Relaxed structures from a DFT study of the reaction Si-CH3 + H2 → Si-H + CH4 of one molecule with one Si-CH3 bond in organosilicate glass (SiCOH) with two methyl groups to three Si (modelled as Si27C18O45H54)

They can include metastable forms, forms that only their symmetry keeps from distorting, and reference structures, such as a clean host or a free molecule. Many lattices were held, and may come from another functional. Learned potentials proposed many of the starting structures, and made any amorphous part.

A cell of the film after the gas was taken out (18 C, 54 H, 45 O and 27 Si atoms), relaxed in r2SCAN+rVV10:
144
Lattice="12.1381 -0.1756 0.0355 -0.1779 12.2876 0.3125 0.0369 0.3095 12.2571" pbc="T T T"
O 1.114 7.36 0.206
H 10.82 5.204 0.32
C 4.439 10.65 0.544
H 3.98 9.655 0.594
H 9.275 3.195 0.657
O 1.935 11.885 0.655
C 9.845 2.282 0.844
H 9.135 1.466 1.023
Si 10.67 9.381 1.021
H 5.441 10.591 0.974
O 4.144 1.092 1.065
O 7.108 4.612 1.113
O 4.63 6.85 1.247
Si 5.538 1.859 1.291
H 11.999 4.375 1.334
C 11.34 5.245 1.281
O 11.731 10.599 1.28
H 8.293 8.959 1.379
H 8.631 10.697 1.371
Si 3.36 11.864 1.407
Si 0.147 6.975 1.461
O 11.25 8.034 1.705
C 9.006 9.724 1.704
O 6.668 0.802 1.8
H 10.412 2.43 1.768
H 10.585 5.157 2.071
O 5.433 3.053 2.394
Si 6.539 4.252 2.618
O 1.073 6.809 2.785
Si 4.951 6.857 2.823
H 9.004 9.73 2.797
O 3.147 11.522 2.981
Si 7.052 -0.013 3.143
O 5.779 5.54 3.242
O 5.843 8.166 3.179
O 6.421 10.732 3.229
H 8.474 2.91 3.326
O 8.653 0.059 3.353
O 2.176 9.124 3.366
H 11.476 11.897 3.543
C 7.898 3.745 3.736
O 3.572 6.885 3.661
Si 2.103 7.553 3.77
H 8.584 4.582 3.909
H 0.546 1.5 3.978
Si 5.87 9.484 4.106
H 10.935 10.332 4.129
Si 2.94 10.364 4.077
H 2.197 2.108 4.162
H 0.829 3.219 4.316
O 6.304 0.601 4.439
H 10.893 6.04 4.37
C 11.06 11.382 4.413
C 1.17 2.2 4.535
O 4.377 9.831 4.619
H 7.502 3.429 4.705
H 10.779 7.764 4.743
Si 9.454 12.078 4.954
C 10.896 6.769 5.186
H 11.798 11.406 5.22
O 1.593 7.425 5.289
O 9.764 1.216 5.412
O 6.82 9.268 5.392
O 2.124 10.906 5.353
H 10.024 6.577 5.819
O 4.189 0.193 5.939
O 8.74 10.996 5.938
Si 5.785 0.421 5.98
H 10.126 4.205 6.029
Si 0.318 6.851 6.124
Si 1.133 1.92 6.356
H 5.709 2.806 6.514
O 0.663 5.308 6.516
Si 7.438 10.251 6.553
Si 2.67 11.675 6.697
O 1.73 0.478 6.801
Si 10.175 1.906 6.831
H 3.788 5.6 6.775
C 9.686 3.677 6.88
H 8.604 3.837 6.864
O 6.322 11.382 6.931
O 11.777 1.799 7.025
C 6.142 1.916 6.983
H 7.214 2.066 7.128
O 2.023 3.092 7.061
O 0.197 7.76 7.459
Si 1.696 4.599 7.568
C 3.265 5.55 7.736
H 8.645 8.483 7.666
H 10.091 4.128 7.792
H 3.713 9.736 7.758
O 9.427 1.076 8.012
H 5.683 1.807 7.972
C 7.89 9.209 7.986
H 3.071 6.575 8.071
C 2.988 10.498 8.066
H 7.015 8.657 8.339
H 2.066 9.995 8.367
H 3.935 5.08 8.466
H 8.306 9.785 8.816
H 3.386 11.018 8.944
O 0.876 4.513 8.972
H 9.733 6.946 9.031
Si 12.047 7.779 9.071
O 11.766 9.372 9.286
Si 9.442 0.443 9.501
H 7.22 4.276 9.607
H 10.85 5.704 9.626
H 6.971 11.86 9.631
C 10.617 6.773 9.653
O 1.27 7.562 9.834
O 10.094 11.328 9.768
H 2.115 1.839 10.043
H 3.363 3.089 10.192
H 6.376 7.761 10.187
H 7.193 1.08 10.252
Si 11.227 10.381 10.413
C 7.539 12.424 10.379
O 10.191 1.473 10.504
Si 1.138 4.044 10.506
H 8.155 5.507 10.466
C 2.415 2.729 10.608
C 7.727 4.504 10.552
H 8.55 3.792 10.667
H 10.353 7.049 10.68
O 0.294 11.47 10.989
O 11.838 3.415 11.15
Si 1.873 6.957 11.201
O 3.456 7.267 11.193
C 6.208 7.985 11.245
O 1.621 5.366 11.328
H 5.972 9.049 11.334
H 7.531 11.854 11.315
H 2.604 2.433 11.644
O 5.219 5.346 11.624
O 10.598 9.516 11.648
Si 11.015 2.14 11.729
H 4.563 11.229 11.742
H 7.15 7.802 11.776
Si 6.522 4.41 11.933
Si 4.865 6.919 11.909
O 6.045 2.854 12.149
O 12.104 1.078 12.301
Si 0.436 12.074 12.499

A cell of the film with the gas or its products, at a minimum along the reaction's path (18 C, 56 H, 45 O and 27 Si atoms), relaxed in r2SCAN+rVV10:
146
Lattice="12.579 0.0609 0.2249 0.062 11.8359 0.0011 0.2299 -0.0009 12.4264" pbc="T T T"
O 1.026 9.733 0.087
H 7.39 8.183 0.33
Si 2.549 9.219 0.315
O 8.251 11.166 0.273
O 11.999 0.107 0.405
H 2.987 4.228 0.351
C 6.541 8.869 0.412
Si 4.429 11.744 0.471
H 9.077 5.922 0.653
O 3.468 10.483 0.746
O 3.7 1.267 1.043
Si 2.241 1.975 0.981
H 5.777 8.395 1.038
H 6.043 6.133 1.12
C 10.925 9.4 1.069
Si 12.378 10.51 1.093
H 11.631 2.987 1.157
C 2.411 3.788 1.17
H 1.428 4.269 1.202
Si 7.078 10.464 1.159
O 5.832 11.517 1.236
H 5.568 4.436 1.31
H 10.71 6.2 1.278
H 2.15 7.023 1.379
H 10.026 9.92 1.403
H 9.935 4.625 1.497
C 9.757 5.704 1.484
C 5.466 5.439 1.738
H 4.415 5.726 1.674
C 2.607 7.975 1.671
H 11.093 8.534 1.717
H 3.632 7.776 1.999
O 1.282 1.404 2.149
H 2.925 4.007 2.11
O 0.271 10.799 2.402
H 9.068 1.852 2.466
H 2.062 8.36 2.541
O 7.665 10.243 2.657
O 8.56 7.782 3.01
Si 0.484 0.391 3.11
Si 9.029 6.23 3.086
O 7.732 5.292 3.421
C 8.888 1.697 3.537
Si 6.102 5.422 3.461
H 4.157 10.342 3.605
H 8.482 0.688 3.651
O 11.668 1.161 3.728
H 2.872 5.363 3.834
Si 8.261 9.206 3.755
H 10.575 10.047 3.792
H 8.128 2.418 3.852
H 1.12 5.364 4.138
O 5.485 4.157 4.27
O 10.107 6.053 4.305
O 5.715 6.783 4.287
H 4.109 10.377 4.348
O 1.387 0.12 4.425
Si 10.453 1.948 4.457
O 10.835 3.538 4.519
C 9.793 9.85 4.531
C 2.105 5.397 4.613
O 7.115 8.943 4.895
H 5.018 1.273 5.085
H 2.206 6.364 5.12
H 9.62 10.765 5.102
O 1.989 2.575 5.157
H 10.174 9.088 5.222
Si 10.381 4.854 5.358
H 6.704 1.62 5.502
Si 6.43 7.606 5.493
Si 1.633 1.091 5.693
C 5.664 1.796 5.797
Si 5.342 3.598 5.804
Si 2.319 4.033 5.828
O 10.362 1.435 6.01
O 9.04 4.517 6.21
O 7.587 6.694 6.172
O 3.855 3.984 6.375
O 11.577 5.287 6.369
H 7.427 11.044 6.41
O 2.827 0.537 6.621
O 0.296 1.091 6.582
H 0.199 7.831 6.646
O 5.337 7.966 6.616
O 6.432 4.367 6.742
H 5.519 1.348 6.783
H 11.759 9.332 6.77
Si 7.774 5.258 6.928
O 1.279 4.224 7.08
O 4.128 10.18 7.21
H 8.455 0.272 7.318
Si 11.393 1.57 7.254
H 8.822 10.368 7.265
C 8.035 11.128 7.316
C 12.163 8.581 7.459
Si 12.274 4.508 7.636
Si 2.977 11.192 7.722
O 11.472 3.091 7.797
Si 4.905 8.911 7.846
O 1.57 10.422 7.796
H 11.322 8.014 7.869
O 10.878 0.558 8.398
Si 0.544 9.4 8.528
C 8.09 5.53 8.717
O 6.185 9.448 8.679
H 4.22 2.88 8.82
O 3.935 8.08 8.821
Si 6.99 10.87 8.794
O 5.874 0.276 8.924
H 8.88 6.275 8.859
H 8.393 4.606 9.22
C 12.106 5.412 9.22
H 7.187 5.908 9.209
H 12.618 6.377 9.222
O 3.345 11.78 9.182
H 2.53 5.448 9.411
H 11.053 5.571 9.471
O 1.382 8.384 9.482
O 12.1 10.337 9.67
Si 4.584 0.685 9.834
C 4.346 2.505 9.843
Si 11.462 11.811 9.819
H 12.548 4.799 10.011
Si 2.83 7.825 9.983
H 8.014 2.072 10.112
O 7.851 10.794 10.17
H 5.196 3.029 10.291
C 2.747 6.019 10.319
O 12.5 1.023 10.398
H 3.44 2.761 10.4
H 3.714 5.675 10.705
O 10.22 11.715 10.83
C 7.979 1.674 11.132
H 1.981 5.783 11.065
Si 8.647 11.768 11.201
O 4.85 0.066 11.311
O 3.3 8.628 11.319
H 6.947 1.739 11.489
H 8.587 2.32 11.773
H 6.352 9.015 11.836
Si 12.739 1.382 11.969
O 1.757 1.577 11.983
H 12.113 3.78 12.019
H 10.712 2.729 12.26
C 11.773 2.857 12.498
H 10.976 9.044 12.475

A cell of the film with the gas or its products, at a minimum along the reaction's path (18 C, 56 H, 45 O and 27 Si atoms), relaxed in r2SCAN+rVV10:
146
Lattice="12.579 0.0609 0.2249 0.062 11.8359 0.0011 0.2299 -0.0009 12.4264" pbc="T T T"
O 1.058 10.051 0.101
H 3.149 4.123 0.402
Si 2.441 9.247 0.39
O 8.208 11.062 0.38
O 11.854 0.261 0.535
Si 4.359 11.691 0.591
H 8.936 5.66 0.809
H 6.516 9.197 0.787
O 3.574 10.311 0.848
Si 2.174 1.99 1.119
C 11 9.426 1.082
Si 12.348 10.658 1.149
O 3.531 1.113 1.248
H 11.566 3.128 1.247
H 5.681 4.929 1.196
C 2.575 3.771 1.265
H 10.53 6.24 1.312
Si 7.01 10.482 1.309
O 5.805 11.572 1.308
H 1.669 4.378 1.351
H 5.911 6.68 1.375
H 1.666 7.129 1.407
H 10.054 9.839 1.436
C 9.662 5.654 1.626
H 4.336 5.948 1.718
C 2.214 8.017 1.742
H 11.252 8.55 1.689
H 9.989 4.622 1.781
C 5.414 5.801 1.803
H 3.178 7.691 2.143
H 3.181 3.928 2.163
O 1.134 1.565 2.285
O 0.22 10.907 2.472
H 8.977 1.89 2.577
H 1.658 8.469 2.571
O 7.583 10.288 2.81
O 8.48 7.826 3.077
Si 0.386 0.486 3.221
Si 8.922 6.265 3.187
O 7.604 5.362 3.538
Si 5.979 5.558 3.534
C 8.783 1.757 3.648
H 8.365 0.754 3.778
H 2.61 5.354 3.821
H 10.516 10.103 3.84
O 11.55 1.191 3.872
H 8.029 2.494 3.942
Si 8.213 9.23 3.873
O 5.291 4.254 4.221
H 0.879 5.383 4.217
O 9.986 6.106 4.421
O 1.306 0.191 4.521
O 5.62 6.856 4.462
Si 10.343 2.004 4.579
O 10.746 3.591 4.619
C 1.888 5.434 4.639
C 9.769 9.867 4.604
H 4.749 1.346 5.031
O 7.102 8.965 5.042
H 2.018 6.422 5.094
H 9.604 10.762 5.211
O 1.823 2.64 5.274
H 10.19 9.09 5.253
H 6.458 1.645 5.377
Si 10.272 4.9 5.461
C 5.438 1.851 5.715
Si 6.372 7.658 5.654
Si 1.51 1.148 5.807
Si 5.17 3.663 5.75
Si 2.161 4.117 5.892
O 10.233 1.509 6.137
O 8.936 4.528 6.3
O 7.501 6.719 6.34
O 3.717 4.09 6.376
O 11.457 5.35 6.474
H 7.269 11.132 6.518
O 2.705 0.616 6.744
O 0.163 1.104 6.682
H 5.319 1.407 6.707
O 6.306 4.372 6.674
O 5.286 8.062 6.763
H 11.582 9.471 6.924
Si 7.639 5.23 6.997
H 12.571 8.006 6.958
O 1.171 4.33 7.181
O 4.046 10.272 7.317
H 8.316 0.361 7.403
Si 11.278 1.627 7.37
H 8.674 10.454 7.353
C 7.892 11.218 7.414
C 11.994 8.696 7.581
Si 12.162 4.581 7.741
Si 2.876 11.26 7.832
O 11.391 3.149 7.901
O 1.485 10.459 7.896
H 11.154 8.142 8.012
Si 4.809 9.005 7.973
O 10.765 0.631 8.529
Si 0.433 9.47 8.635
C 7.862 5.359 8.813
O 6.064 9.552 8.836
O 3.811 8.165 8.911
Si 6.872 10.974 8.914
H 4.152 2.963 8.969
O 5.763 0.382 9.057
H 8.635 6.094 9.056
H 8.149 4.4 9.255
C 11.955 5.488 9.319
H 6.932 5.692 9.287
H 12.451 6.46 9.328
O 3.231 11.848 9.295
H 2.394 5.478 9.365
H 10.891 5.63 9.536
O 1.247 8.411 9.566
O 12.038 10.433 9.803
Si 11.312 0.059 9.946
Si 4.46 0.755 9.965
C 4.222 2.575 9.992
Si 2.697 7.833 10.044
H 12.38 4.885 10.127
C 2.63 6.013 10.291
O 7.759 10.902 10.272
O 12.4 1.127 10.516
H 7.978 2.188 10.467
H 3.291 2.831 10.508
H 5.054 3.087 10.488
H 3.608 5.66 10.638
H 8.418 8.468 10.758
H 1.887 5.738 11.047
O 10.136 11.776 10.96
H 9.638 7.201 11.096
O 4.71 0.115 11.436
C 7.896 1.694 11.442
C 8.708 7.664 11.436
O 3.141 8.56 11.425
Si 8.572 11.792 11.358
H 7.917 6.912 11.462
H 6.849 1.724 11.755
Si 12.649 1.505 12.081
O 1.673 1.643 12.116
H 12.172 3.934 12.145
H 8.475 2.271 12.171
H 10.69 2.981 12.294
H 8.859 8.068 12.437
H 11.084 9.102 12.473
C 11.745 3.027 12.583

A cell of the film after the reaction, with the volatile product taken out (17 C, 52 H, 45 O and 27 Si atoms), relaxed in r2SCAN+rVV10:
141
Lattice="12.579 0.0609 0.2249 0.062 11.8359 0.0011 0.2299 -0.0009 12.4264" pbc="T T T"
O 1.015 9.976 0.108
H 3.139 4.1 0.407
Si 2.416 9.203 0.403
O 8.227 11.141 0.41
O 11.849 0.224 0.528
Si 4.338 11.657 0.589
H 8.905 6.068 0.72
H 6.635 9.187 0.767
O 3.534 10.289 0.843
Si 2.166 1.963 1.12
C 10.947 9.415 1.132
H 11.544 3.118 1.249
H 5.652 4.917 1.207
Si 12.322 10.622 1.156
O 3.521 1.083 1.252
C 2.569 3.743 1.27
H 10.559 6.276 1.313
Si 7.041 10.494 1.311
O 5.784 11.523 1.298
H 1.662 4.349 1.362
H 5.835 6.673 1.381
H 9.744 4.718 1.502
C 9.597 5.801 1.526
H 1.668 7.097 1.468
H 10.025 9.857 1.513
H 11.199 8.547 1.749
C 5.373 5.781 1.82
H 4.29 5.9 1.757
C 2.215 7.994 1.778
H 3.176 3.896 2.167
H 3.187 7.684 2.173
O 1.119 1.542 2.281
O 0.214 10.879 2.473
H 8.959 1.862 2.574
H 1.667 8.459 2.604
O 7.591 10.323 2.823
O 8.472 7.861 3.128
Si 0.374 0.461 3.216
Si 8.916 6.301 3.156
O 7.608 5.382 3.5
Si 5.982 5.562 3.538
C 8.767 1.749 3.648
H 8.332 0.757 3.794
H 2.654 5.342 3.813
O 11.533 1.16 3.86
H 8.027 2.504 3.934
Si 8.195 9.27 3.905
H 10.504 10.116 3.907
H 0.919 5.372 4.192
O 5.33 4.258 4.261
O 10.012 6.081 4.35
O 1.298 0.178 4.516
O 5.627 6.869 4.455
Si 10.335 1.986 4.568
O 10.75 3.569 4.601
C 1.924 5.422 4.623
C 9.742 9.898 4.661
O 7.055 9.014 5.05
H 4.842 1.357 5.115
H 2.05 6.41 5.08
O 1.872 2.626 5.257
H 10.14 9.12 5.322
H 9.581 10.8 5.258
Si 10.279 4.894 5.418
H 6.538 1.691 5.5
Si 6.368 7.678 5.65
Si 1.526 1.142 5.793
C 5.505 1.887 5.806
Si 5.204 3.694 5.799
Si 2.185 4.107 5.88
O 10.235 1.497 6.128
O 8.934 4.55 6.258
O 7.535 6.762 6.307
O 3.732 4.099 6.396
O 11.46 5.348 6.436
H 7.312 11.117 6.565
O 2.715 0.59 6.726
O 0.179 1.132 6.668
O 6.314 4.444 6.726
H 5.367 1.46 6.803
O 5.284 8.03 6.779
H 11.604 9.452 6.903
Si 7.674 5.283 6.989
H 12.594 7.989 6.956
O 1.169 4.315 7.149
O 4.045 10.245 7.321
Si 11.286 1.632 7.355
H 8.705 10.427 7.414
H 8.348 0.333 7.477
C 7.922 11.191 7.471
C 12.006 8.68 7.569
Si 12.162 4.582 7.708
Si 2.877 11.241 7.822
O 11.38 3.157 7.881
O 1.481 10.451 7.89
H 11.162 8.125 7.988
Si 4.806 8.98 7.985
O 10.784 0.632 8.514
Si 0.431 9.459 8.631
C 7.959 5.449 8.798
O 6.061 9.523 8.848
O 3.806 8.149 8.926
H 4.156 2.943 8.97
H 8.73 6.199 9
Si 6.876 10.938 8.95
O 5.767 0.351 9.073
H 8.276 4.501 9.245
H 2.383 5.462 9.331
C 11.971 5.493 9.285
H 7.041 5.775 9.298
H 12.486 6.456 9.296
O 3.229 11.837 9.283
H 10.913 5.654 9.512
O 1.243 8.406 9.568
O 12.028 10.423 9.79
Si 11.312 0.054 9.933
Si 4.456 0.733 9.965
C 4.222 2.553 9.993
Si 2.684 7.807 10.047
H 12.392 4.878 10.087
C 2.614 5.983 10.265
O 7.738 10.861 10.325
H 7.903 2.15 10.376
O 12.399 1.113 10.518
H 3.289 2.809 10.504
H 5.052 3.064 10.493
H 3.592 5.628 10.609
O 10.125 11.78 10.934
H 1.871 5.694 11.015
O 4.687 0.089 11.436
C 7.877 1.703 11.376
O 3.121 8.506 11.445
Si 8.567 11.804 11.354
H 6.844 1.735 11.737
H 8.479 2.324 12.046
Si 12.64 1.478 12.087
O 1.664 1.62 12.118
H 12.131 3.898 12.126
H 10.668 2.924 12.301
H 10.986 9.074 12.535
C 11.722 2.994 12.587

A cell of the film after the reaction, with the volatile product taken out (17 C, 52 H, 45 O and 27 Si atoms), relaxed in r2SCAN+rVV10:
141
Lattice="12.579 0.0609 0.2249 0.062 11.8359 0.0011 0.2299 -0.0009 12.4264" pbc="T T T"
C 11.433 2.911 0.205
O 0.913 9.772 0.183
Si 2.428 9.24 0.42
O 8.147 11.171 0.381
O 11.892 0.155 0.513
H 2.927 4.246 0.45
Si 4.313 11.764 0.571
H 8.954 6.043 0.741
H 6.553 9.213 0.717
O 3.361 10.498 0.834
Si 2.142 2.015 1.099
O 3.585 1.275 1.166
C 10.819 9.45 1.187
Si 12.274 10.555 1.196
H 11.541 3.052 1.287
C 2.369 3.822 1.289
H 5.629 4.742 1.261
H 5.867 6.5 1.322
Si 6.978 10.504 1.287
O 5.72 11.531 1.33
H 1.404 4.335 1.363
H 10.597 6.238 1.37
H 9.767 4.686 1.542
H 2.017 7.062 1.518
C 9.627 5.771 1.562
H 9.93 9.962 1.556
C 5.382 5.652 1.819
H 4.303 5.801 1.758
C 2.478 8.017 1.794
H 11.004 8.57 1.812
H 3.505 7.822 2.117
H 2.928 4.016 2.208
O 1.168 1.464 2.265
O 0.18 10.843 2.502
H 8.979 1.887 2.564
H 1.937 8.418 2.659
O 7.556 10.289 2.783
O 8.451 7.832 3.126
Si 0.383 0.432 3.219
Si 8.918 6.278 3.178
O 7.619 5.345 3.519
Si 5.99 5.505 3.545
C 8.788 1.743 3.634
H 8.37 0.74 3.756
O 11.56 1.185 3.847
H 8.032 2.476 3.936
H 2.711 5.404 3.897
Si 8.159 9.249 3.88
H 10.475 10.086 3.908
H 0.961 5.38 4.21
O 5.346 4.215 4.296
O 10.008 6.085 4.384
O 5.614 6.832 4.426
O 1.293 0.156 4.529
Si 10.349 1.986 4.564
O 10.745 3.573 4.62
C 9.694 9.894 4.649
C 1.949 5.432 4.68
O 7.012 8.996 5.019
H 4.886 1.325 5.138
H 2.036 6.403 5.18
H 9.524 10.811 5.218
O 1.867 2.614 5.254
H 10.073 9.133 5.341
Si 10.278 4.893 5.446
H 6.572 1.672 5.552
Si 6.336 7.656 5.624
Si 1.521 1.131 5.798
C 5.533 1.856 5.843
Si 5.216 3.66 5.836
Si 2.192 4.082 5.904
O 10.243 1.481 6.119
O 8.933 4.554 6.287
O 7.504 6.751 6.295
O 3.737 4.052 6.424
O 11.465 5.336 6.463
H 7.308 11.107 6.521
O 2.711 0.587 6.737
O 0.177 1.125 6.678
O 5.242 8.01 6.746
H 5.384 1.42 6.834
O 6.316 4.424 6.764
H 11.605 9.402 6.912
Si 7.665 5.288 7.006
H 12.618 7.957 6.987
O 1.169 4.276 7.17
O 4.01 10.221 7.316
H 8.346 0.319 7.435
Si 11.28 1.616 7.359
H 8.696 10.413 7.372
C 7.917 11.179 7.428
C 12.017 8.645 7.589
Si 12.165 4.557 7.729
Si 2.861 11.233 7.829
O 11.366 3.139 7.893
O 1.453 10.464 7.901
H 11.18 8.081 8.011
Si 4.79 8.96 7.963
O 10.769 0.612 8.512
Si 0.424 9.453 8.646
C 7.957 5.496 8.808
O 6.062 9.507 8.799
H 4.083 2.918 8.919
O 3.815 8.124 8.929
Si 6.87 10.925 8.905
O 5.759 0.336 9.03
H 8.728 6.251 8.989
H 8.278 4.559 9.275
C 11.993 5.461 9.314
H 7.041 5.833 9.305
H 12.504 6.425 9.319
O 3.229 11.815 9.292
H 2.4 5.482 9.473
H 10.938 5.618 9.559
O 1.261 8.427 9.59
O 12 10.403 9.799
Si 4.464 0.731 9.938
C 4.212 2.55 9.943
Si 11.351 11.873 9.937
H 12.43 4.846 10.107
Si 2.706 7.852 10.082
H 7.868 2.125 10.278
O 7.735 10.851 10.278
H 5.059 3.081 10.388
C 2.622 6.041 10.388
O 12.381 1.095 10.517
H 3.304 2.803 10.499
H 3.59 5.692 10.764
O 10.104 11.775 10.944
H 1.86 5.793 11.135
C 7.853 1.712 11.293
Si 8.532 11.809 11.318
O 4.735 0.117 11.416
O 3.174 8.626 11.434
H 6.827 1.766 11.668
H 8.471 2.353 11.931
Si 12.629 1.439 12.09
O 1.648 1.634 12.101
H 11.982 3.831 12.135
H 10.599 2.766 12.417
H 10.841 9.113 12.592

A cell of the film after the gas was taken out (18 C, 54 H, 45 O and 27 Si atoms), relaxed in r2SCAN+rVV10:
144
Lattice="12.579 0.0609 0.2249 0.062 11.8359 0.0011 0.2299 -0.0009 12.4264" pbc="T T T"
O 1.024 9.728 0.089
H 7.392 8.184 0.322
Si 2.548 9.217 0.315
O 8.251 11.167 0.272
O 12 0.106 0.403
H 2.987 4.23 0.351
C 6.541 8.869 0.406
Si 4.428 11.742 0.472
H 9.077 5.921 0.652
O 3.464 10.483 0.744
O 3.699 1.266 1.042
Si 2.241 1.976 0.98
H 5.779 8.393 1.031
H 6.044 6.131 1.119
C 10.922 9.402 1.069
Si 12.377 10.51 1.092
H 11.63 2.986 1.158
C 2.412 3.789 1.169
H 1.428 4.268 1.203
Si 7.077 10.464 1.156
O 5.831 11.515 1.236
H 5.57 4.433 1.311
H 10.711 6.2 1.277
H 2.15 7.02 1.378
H 10.023 9.923 1.403
H 9.936 4.624 1.497
C 9.758 5.703 1.483
C 5.468 5.437 1.739
H 4.416 5.723 1.674
C 2.607 7.972 1.671
H 11.09 8.535 1.714
H 3.632 7.774 1.997
O 1.282 1.405 2.148
H 2.926 4.007 2.109
O 0.268 10.8 2.402
H 9.067 1.853 2.466
H 2.061 8.356 2.539
O 7.665 10.241 2.654
O 8.559 7.78 3.008
Si 0.484 0.392 3.109
Si 9.03 6.229 3.085
O 7.734 5.29 3.421
C 8.888 1.698 3.536
Si 6.104 5.421 3.461
H 8.482 0.688 3.65
O 11.669 1.164 3.731
H 2.873 5.363 3.836
Si 8.259 9.205 3.753
H 10.573 10.045 3.791
H 8.127 2.419 3.852
H 1.121 5.364 4.138
O 5.487 4.157 4.272
O 10.108 6.054 4.304
O 5.717 6.783 4.287
O 1.394 0.121 4.421
Si 10.453 1.949 4.457
O 10.834 3.54 4.518
C 9.791 9.848 4.53
C 2.106 5.397 4.615
O 7.108 8.946 4.889
H 5.024 1.276 5.097
H 2.206 6.363 5.122
H 9.618 10.764 5.101
O 1.99 2.576 5.156
H 10.171 9.087 5.222
Si 10.381 4.855 5.358
H 6.71 1.626 5.512
Si 6.43 7.607 5.493
Si 1.634 1.091 5.691
C 5.67 1.801 5.807
Si 5.344 3.602 5.807
Si 2.32 4.033 5.829
O 10.36 1.437 6.01
O 9.041 4.52 6.21
O 7.591 6.699 6.171
O 3.855 3.986 6.377
O 11.578 5.288 6.368
H 7.427 11.043 6.41
O 2.825 0.54 6.624
O 0.294 1.09 6.576
H 0.197 7.831 6.647
O 5.338 7.965 6.617
O 6.433 4.375 6.744
H 5.526 1.355 6.793
H 11.757 9.331 6.772
Si 7.776 5.263 6.928
O 1.28 4.224 7.081
O 4.128 10.179 7.213
H 8.455 0.272 7.319
Si 11.392 1.57 7.253
H 8.822 10.367 7.266
C 8.035 11.127 7.317
C 12.162 8.58 7.46
Si 12.274 4.508 7.635
Si 2.978 11.191 7.721
O 11.472 3.091 7.796
Si 4.904 8.91 7.846
O 1.57 10.421 7.796
H 11.321 8.014 7.872
O 10.879 0.557 8.396
Si 0.544 9.4 8.529
C 8.092 5.535 8.719
O 6.185 9.446 8.68
H 4.22 2.879 8.822
O 3.936 8.076 8.821
Si 6.989 10.869 8.794
O 5.874 0.275 8.926
H 8.881 6.28 8.862
H 8.395 4.61 9.22
C 12.106 5.412 9.22
H 7.188 5.912 9.21
H 12.618 6.377 9.222
O 3.344 11.78 9.183
H 2.529 5.445 9.412
H 11.053 5.571 9.471
O 1.382 8.383 9.482
O 12.102 10.338 9.671
Si 4.584 0.683 9.835
C 4.346 2.504 9.844
Si 11.462 11.811 9.818
H 12.548 4.798 10.011
Si 2.83 7.823 9.983
H 8.013 2.072 10.11
O 7.852 10.793 10.169
H 5.196 3.028 10.291
C 2.746 6.017 10.32
O 12.499 1.025 10.397
H 3.44 2.76 10.401
H 3.712 5.673 10.706
O 10.22 11.716 10.829
C 7.978 1.674 11.13
H 1.98 5.782 11.066
Si 8.647 11.769 11.2
O 4.85 0.065 11.312
O 3.299 8.626 11.319
H 6.946 1.739 11.487
H 8.587 2.321 11.771
H 6.352 9.016 11.831
Si 12.739 1.382 11.968
O 1.756 1.578 11.982
H 12.11 3.78 12.02
H 10.711 2.726 12.263
C 11.771 2.856 12.499
H 10.972 9.047 12.474
